Relaxed structures: In0.625Ga0.375P/In0.875Al0.125As0.125P0.875 on AlP0.4375Sb0.5625(110)

Each layer is strained to the substrate's lattice, and an alloy is one quasirandom cell.

Bulk In0.625Ga0.375P, strained in its (110) plane (In0.625Ga0.375P), relaxed in r2SCAN+rVV10:
{"group": "Pm", "cell": {"a": 7.968, "b": 8.284, "c": 11.716, "beta": 90.0}, "sites": [["Ga", "1a", 0.1209, 0, 0.5025], ["Ga", "1a", 0.6287, 0, 0.5038], ["Ga", "1a", 0.6297, 0, 0.994], ["Ga", "1b", 0.6293, 0.5, 0.506], ["Ga", "2c", 0.8704, 0.2456, 0.7457], ["In", "1a", 0.1213, 0, 0.9928], ["In", "1b", 0.1197, 0.5, 0.5025], ["In", "1b", 0.1207, 0.5, 0.9937], ["In", "1b", 0.629, 0.5, 0.9942], ["In", "2c", 0.3793, 0.2456, 0.7434], ["In", "2c", 0.3804, 0.2455, 0.2529], ["In", "2c", 0.8704, 0.2453, 0.2534], ["P", "1a", 0.3746, 0, 0.612], ["P", "1a", 0.3887, 0, 0.116], ["P", "1a", 0.862, 0, 0.1204], ["P", "1a", 0.8745, 0, 0.626], ["P", "1b", 0.3748, 0.5, 0.1265], ["P", "1b", 0.3872, 0.5, 0.6213], ["P", "1b", 0.8619, 0.5, 0.6355], ["P", "1b", 0.8751, 0.5, 0.131], ["P", "2c", 0.1132, 0.2502, 0.864], ["P", "2c", 0.1239, 0.2361, 0.384], ["P", "2c", 0.627, 0.2502, 0.3938], ["P", "2c", 0.6364, 0.2368, 0.8737]]}

Bulk In0.875Al0.125As0.125P0.875, strained in its (110) plane (2 Al, 2 As, 14 In and 14 P atoms), relaxed in r2SCAN+rVV10:
32
Lattice="8.2845 0 0 0 11.716 0 0 0 8.2746" pbc="T T T"
In 8.256 0.02 1.015
P 6.209 4.406 1.025
In 4.122 5.838 1.046
As 2.07 10.211 1.029
P 6.209 10.237 1.037
In 4.163 0.068 1.055
P 2.079 4.318 1.129
In 0.022 5.83 1.052
As 0.097 1.568 3.111
P 4.044 1.597 3.125
Al 2.097 2.999 3.122
In 6.189 2.999 3.129
P 4.152 7.31 3.109
In 6.235 8.762 3.122
P 8.275 7.217 3.213
In 2.049 8.718 3.162
P 1.977 4.408 5.077
In 4.126 0.035 5.155
P 6.314 4.495 5.177
Al 0.013 5.822 5.154
In 4.132 5.825 5.16
P 2.079 10.244 5.178
P 6.203 10.267 5.168
In 0.012 11.707 5.19
P 0.003 7.189 7.132
P 4.149 1.509 7.224
P 8.278 1.482 7.231
In 2.057 2.962 7.221
In 6.229 2.97 7.211
P 4.143 7.279 7.234
In 2.056 8.703 7.181
In 6.229 8.746 7.221

A superlattice of the two layers (4 Al, 4 As, 12 Ga, 48 In and 60 P atoms), relaxed in r2SCAN:
128
Lattice="8.2845 0 0 0 11.716 0 0 0 32.486" pbc="T T T"
P 2.18 4.453 0.948
P 6.104 4.455 0.984
Ga 4.142 5.823 1.012
In 8.284 5.826 0.961
P 2.065 10.221 0.994
P 6.223 10.21 0.967
In 0 11.71 0.995
In 4.146 11.701 0.991
P 0 1.517 3.025
In 2.111 2.972 3.035
P 4.141 7.17 2.993
In 2.11 8.722 3.044
In 6.175 8.722 3.032
P 4.143 1.384 3.14
In 6.174 2.97 3.057
P 0.001 7.284 3.061
P 2.072 4.63 4.999
P 6.213 4.635 5.007
Ga 0.001 5.947 5.013
Ga 4.142 5.925 5.025
In 0.001 11.651 5.025
Ga 4.142 11.652 5.045
P 2.181 10.241 5.096
P 6.104 10.239 5.092
P 4.142 1.423 6.892
In 2.107 2.983 6.947
In 6.177 2.981 6.944
P 0.001 7.454 6.881
P 0 1.545 6.981
P 4.141 7.35 6.981
Ga 2.106 8.747 6.957
Ga 6.179 8.747 6.959
In 0 5.897 8.943
Ga 4.141 5.895 8.928
P 2.068 10.139 8.884
P 6.216 10.135 8.895
In 0 11.659 8.942
P 2.186 4.507 8.98
P 6.098 4.511 8.967
In 4.142 11.647 8.961
P 4.14 7.178 10.939
P 0.001 1.509 10.958
In 2.109 2.986 11.043
In 6.175 2.98 11.015
In 2.106 8.718 10.992
In 6.178 8.715 11.012
P 4.142 1.379 11.09
P 0.002 7.282 11.087
P 2.072 4.619 13.038
P 6.212 4.624 12.987
Ga 4.146 5.918 12.956
Ga 8.281 5.936 13.026
P 2.172 10.264 13.023
Ga 4.142 11.666 13.011
In 8.283 11.667 12.97
P 6.112 10.261 13.052
P 4.143 7.414 14.833
P 4.146 1.432 14.865
P 8.275 1.525 14.941
In 6.189 2.971 14.92
P 8.282 7.444 14.893
Ga 2.095 8.741 14.852
Ga 6.186 8.784 14.928
In 2.091 2.959 14.987
In 4.121 5.908 16.925
As 2.072 10.118 16.877
P 6.201 10.146 16.9
In 8.253 11.668 16.92
P 6.2 4.453 16.968
In 0.021 5.891 16.981
In 4.159 11.712 16.971
P 2.087 4.368 17.108
As 0.101 1.537 19.006
P 4.045 1.574 19.019
In 6.194 2.989 19.039
P 4.15 7.305 19.041
In 6.235 8.747 19.039
Al 2.1 2.993 19.054
In 2.046 8.706 19.075
P 8.273 7.211 19.173
P 1.975 4.384 21.013
In 4.127 0.03 21.066
P 6.315 4.469 21.102
Al 0.012 5.799 21.09
In 4.133 5.801 21.081
P 2.078 10.24 21.087
P 6.204 10.263 21.077
In 0.01 11.706 21.11
P 4.149 1.493 23.142
In 2.058 2.943 23.148
In 6.228 2.955 23.142
P 0.003 7.178 23.053
In 2.058 8.693 23.094
In 6.226 8.733 23.127
P 8.278 1.468 23.162
P 4.143 7.261 23.159
In 4.16 0.049 25.244
In 8.255 0.002 25.218
P 6.208 4.394 25.227
In 0.021 5.819 25.241
As 2.07 10.191 25.229
P 6.207 10.221 25.221
P 2.079 4.309 25.316
In 4.123 5.832 25.263
As 0.1 1.545 27.319
P 4.043 1.58 27.312
Al 2.1 2.984 27.295
In 6.19 2.98 27.326
P 4.153 7.298 27.342
In 6.234 8.754 27.308
P 8.273 7.211 27.39
In 2.05 8.708 27.374
P 1.98 4.406 29.223
In 4.123 0.018 29.341
Al 0.015 5.811 29.319
P 6.313 4.486 29.37
In 4.13 5.821 29.407
P 2.085 10.216 29.409
P 6.199 10.249 29.36
In 0.015 11.693 29.412
P 0.01 7.192 31.276
P 0.004 1.497 31.445
P 4.143 1.486 31.41
In 2.077 2.973 31.354
In 6.212 2.968 31.41
In 2.073 8.697 31.443
In 6.216 8.699 31.393
P 4.141 7.207 31.558
